Relaxed crystal structures

Sc2B3C2 (Cmmm), relaxed in r2SCAN:
{"group": "Cmmm", "cell": {"a": 3.206, "b": 13.548, "c": 3.35}, "sites": [["Sc", "4i", 0, 0.1402, 0], ["B", "2c", 0.5, 0, 0.5], ["B", "4j", 0, 0.2819, 0.5], ["C", "4j", 0, 0.3949, 0.5]]}

La2B3C2 (Cmmm), relaxed in r2SCAN:
{"group": "Cmmm", "cell": {"a": 3.583, "b": 13.738, "c": 4.022}, "sites": [["La", "4i", 0, 0.1312, 0], ["B", "2c", 0.5, 0, 0.5], ["B", "4j", 0, 0.2842, 0.5], ["C", "4j", 0, 0.3952, 0.5]]}

YBC (C2/m), relaxed in r2SCAN:
{"group": "C2/m", "cell": {"a": 13.078, "b": 3.614, "c": 3.624, "beta": 96.72}, "sites": [["Y", "4i", 0.1518, 0, 0.1999], ["B", "4i", 0.4456, 0, 0.3749], ["C", "4i", 0.336, 0, 0.2911]]}
